Relaxed structures: NaPbIrH6

In NaPbIrH6, one Pb atom in 4 was replaced by In, Sb or Bi. All runs used one cell of 36 atoms, in which the atoms and the lattice relaxed.

NaPbIrH6 (F-43m), relaxed in r2SCAN:
{"group": "F-43m", "cell": {"a": 7.431}, "sites": [["H", "24g", 0.025, 0.25, 0.25], ["Ir", "4c", 0.25, 0.25, 0.25], ["Na", "4a", 0, 0, 0], ["Pb", "4b", 0, 0, 0.5]]}

NaPbIrH6 (F-43m), relaxed in r2SCAN+rVV10:
{"group": "F-43m", "cell": {"a": 7.383}, "sites": [["H", "24g", 0.0233, 0.25, 0.25], ["Ir", "4c", 0.25, 0.25, 0.25], ["Na", "4a", 0, 0, 0], ["Pb", "4b", 0, 0, 0.5]]}

NaPbIrH6 (F-43m), relaxed in HISS:
{"group": "F-43m", "cell": {"a": 7.409}, "sites": [["H", "24g", 0.0249, 0.25, 0.25], ["Ir", "4c", 0.25, 0.25, 0.25], ["Na", "4a", 0, 0, 0], ["Pb", "4b", 0, 0, 0.5]]}

In substituting for Pb in NaPbIrH6 (F-43m), 1 in 4, relaxed in r2SCAN:
{"group": "P-43m", "cell": {"a": 7.362}, "sites": [["H", "12i", 0.0284, 0.2557, 0.2557], ["H", "12i", 0.2538, 0.2538, 0.4825], ["In", "1b", 0.5, 0.5, 0.5], ["Ir", "4e", 0.2562, 0.2562, 0.2562], ["Na", "1a", 0, 0, 0], ["Na", "3c", 0, 0.5, 0.5], ["Pb", "3d", 0, 0, 0.5]]}

In substituting for Pb in NaPbIrH6 (F-43m), 1 in 4, relaxed in PBEsol:
{"group": "P-43m", "cell": {"a": 7.303}, "sites": [["H", "12i", 0.0259, 0.2559, 0.2559], ["H", "12i", 0.2539, 0.2539, 0.4855], ["In", "1b", 0.5, 0.5, 0.5], ["Ir", "4e", 0.2564, 0.2564, 0.2564], ["Na", "1a", 0, 0, 0], ["Na", "3c", 0, 0.5, 0.5], ["Pb", "3d", 0, 0, 0.5]]}

In substituting for Pb in NaPbIrH6 (F-43m), 1 in 4, relaxed in r2SCAN+rVV10:
{"group": "P-43m", "cell": {"a": 7.312}, "sites": [["H", "12i", 0.0269, 0.2559, 0.2559], ["H", "12i", 0.2542, 0.2542, 0.4846], ["In", "1b", 0.5, 0.5, 0.5], ["Ir", "4e", 0.2565, 0.2565, 0.2565], ["Na", "1a", 0, 0, 0], ["Na", "3c", 0, 0.5, 0.5], ["Pb", "3d", 0, 0, 0.5]]}

In substituting for Pb in NaPbIrH6 (F-43m), 1 in 4, relaxed in HSE06:
{"group": "P-43m", "cell": {"a": 7.368}, "sites": [["H", "12i", 0.0286, 0.2559, 0.2559], ["H", "12i", 0.2536, 0.2536, 0.4824], ["In", "1b", 0.5, 0.5, 0.5], ["Ir", "4e", 0.2562, 0.2562, 0.2562], ["Na", "1a", 0, 0, 0], ["Na", "3c", 0, 0.5, 0.5], ["Pb", "3d", 0, 0, 0.5]]}

Sb substituting for Pb in NaPbIrH6 (F-43m), 1 in 4, spin-polarized, relaxed in r2SCAN (doubtful: the result may have an error that comes from the set-up or the analysis):
{"group": "R3m", "cell": {"a": 10.39, "c": 13.358}, "sites": [["H", "9b", 0.0768, 0.1537, 0.1577], ["H", "9b", 0.0906, 0.1813, 0.6652], ["H", "9b", 0.1414, 0.0707, 0.3087], ["H", "9b", 0.1892, 0.0946, 0.848], ["H", "18c", 0.0115, 0.2536, 0.5113], ["H", "18c", 0.0864, 0.4015, 0.6559], ["Ir", "3a", 0, 0, 0.2288], ["Ir", "9b", 0.0096, 0.5048, 0.2514], ["Na", "3a", 0, 0, 0.9931], ["Na", "9b", 0.0234, 0.5117, 0.0095], ["Pb", "9b", 0.1693, 0.3386, 0.8307], ["Sb", "3a", 0, 0, 0.5452]]}

Sb substituting for Pb in NaPbIrH6 (F-43m), 1 in 4, spin-polarized, relaxed in PBEsol (doubtful: the result may have an error that comes from the set-up or the analysis):
{"group": "R3m", "cell": {"a": 10.298, "c": 13.225}, "sites": [["H", "9b", 0.0781, 0.1562, 0.1579], ["H", "9b", 0.0879, 0.1759, 0.6653], ["H", "9b", 0.1419, 0.0709, 0.3114], ["H", "9b", 0.1873, 0.0937, 0.8482], ["H", "18c", 0.0088, 0.2515, 0.51], ["H", "18c", 0.0848, 0.401, 0.6569], ["Ir", "3a", 0, 0, 0.2296], ["Ir", "9b", 0.011, 0.5055, 0.2513], ["Na", "3a", 0, 0, 0.994], ["Na", "9b", 0.0213, 0.5106, 0.0079], ["Pb", "9b", 0.1685, 0.3371, 0.8305], ["Sb", "3a", 0, 0, 0.5424]]}

Sb substituting for Pb in NaPbIrH6 (F-43m), 1 in 4, spin-polarized, relaxed in r2SCAN+rVV10 (doubtful: the result may have an error that comes from the set-up or the analysis):
{"group": "R3m", "cell": {"a": 10.327, "c": 13.221}, "sites": [["H", "9b", 0.0774, 0.1548, 0.1587], ["H", "9b", 0.0903, 0.1805, 0.6656], ["H", "9b", 0.1424, 0.0712, 0.3114], ["H", "9b", 0.1887, 0.0943, 0.8458], ["H", "18c", 0.0099, 0.2522, 0.5105], ["H", "18c", 0.0865, 0.4028, 0.6562], ["Ir", "3a", 0, 0, 0.2307], ["Ir", "9b", 0.0094, 0.5047, 0.251], ["Na", "3a", 0, 0, 0.9933], ["Na", "9b", 0.0217, 0.5109, 0.0088], ["Pb", "9b", 0.1691, 0.3381, 0.8312], ["Sb", "3a", 0, 0, 0.5429]]}

Sb substituting for Pb in NaPbIrH6 (F-43m), 1 in 4, spin-polarized, relaxed in HSE06 (doubtful: the result may have an error that comes from the set-up or the analysis):
{"group": "R3m", "cell": {"a": 10.372, "c": 13.441}, "sites": [["H", "9b", 0.0769, 0.1539, 0.1573], ["H", "9b", 0.0913, 0.1826, 0.6656], ["H", "9b", 0.1422, 0.0711, 0.3068], ["H", "9b", 0.1909, 0.0955, 0.8465], ["H", "18c", 0.0098, 0.2507, 0.5133], ["H", "18c", 0.0877, 0.4035, 0.6553], ["Ir", "3a", 0, 0, 0.2279], ["Ir", "9b", 0.0094, 0.5047, 0.2517], ["Na", "3a", 0, 0, 0.993], ["Na", "9b", 0.0244, 0.5122, 0.0104], ["Pb", "9b", 0.1692, 0.3384, 0.8309], ["Sb", "3a", 0, 0, 0.5448]]}

Sb substituting for Pb in NaPbIrH6 (F-43m), 1 in 4, spin-polarized, relaxed in HISS (doubtful: the result may have an error that comes from the set-up or the analysis):
{"group": "R3m", "cell": {"a": 10.31, "c": 13.465}, "sites": [["H", "9b", 0.077, 0.154, 0.1576], ["H", "9b", 0.0926, 0.1853, 0.6666], ["H", "9b", 0.1441, 0.072, 0.3058], ["H", "9b", 0.1933, 0.0966, 0.8434], ["H", "18c", 0.0076, 0.2484, 0.5152], ["H", "18c", 0.0894, 0.4063, 0.6543], ["Ir", "3a", 0, 0, 0.228], ["Ir", "9b", 0.0089, 0.5045, 0.2514], ["Na", "3a", 0, 0, 0.9933], ["Na", "9b", 0.0238, 0.5119, 0.0112], ["Pb", "9b", 0.169, 0.3379, 0.832], ["Sb", "3a", 0, 0, 0.542]]}

Bi substituting for Pb in NaPbIrH6 (F-43m), 1 in 4, spin-polarized, relaxed in r2SCAN:
{"group": "P-43m", "cell": {"a": 7.405}, "sites": [["Bi", "1b", 0.5, 0.5, 0.5], ["H", "12i", 0.0309, 0.255, 0.255], ["H", "12i", 0.2529, 0.2529, 0.4834], ["Ir", "4e", 0.2573, 0.2573, 0.2573], ["Na", "1a", 0, 0, 0], ["Na", "3c", 0, 0.5, 0.5], ["Pb", "3d", 0, 0, 0.5]]}

Bi substituting for Pb in NaPbIrH6 (F-43m), 1 in 4, spin-polarized, relaxed in PBEsol:
{"group": "P-43m", "cell": {"a": 7.34}, "sites": [["Bi", "1b", 0.5, 0.5, 0.5], ["H", "12i", 0.0287, 0.2555, 0.2555], ["H", "12i", 0.2527, 0.2527, 0.4871], ["Ir", "4e", 0.2581, 0.2581, 0.2581], ["Na", "1a", 0, 0, 0], ["Na", "3c", 0, 0.5, 0.5], ["Pb", "3d", 0, 0, 0.5]]}

Bi substituting for Pb in NaPbIrH6 (F-43m), 1 in 4, spin-polarized, relaxed in r2SCAN+rVV10:
{"group": "P-43m", "cell": {"a": 7.355}, "sites": [["Bi", "1b", 0.5, 0.5, 0.5], ["H", "12i", 0.0294, 0.2552, 0.2552], ["H", "12i", 0.2529, 0.2529, 0.4855], ["Ir", "4e", 0.2576, 0.2576, 0.2576], ["Na", "1a", 0, 0, 0], ["Na", "3c", 0, 0.5, 0.5], ["Pb", "3d", 0, 0, 0.5]]}
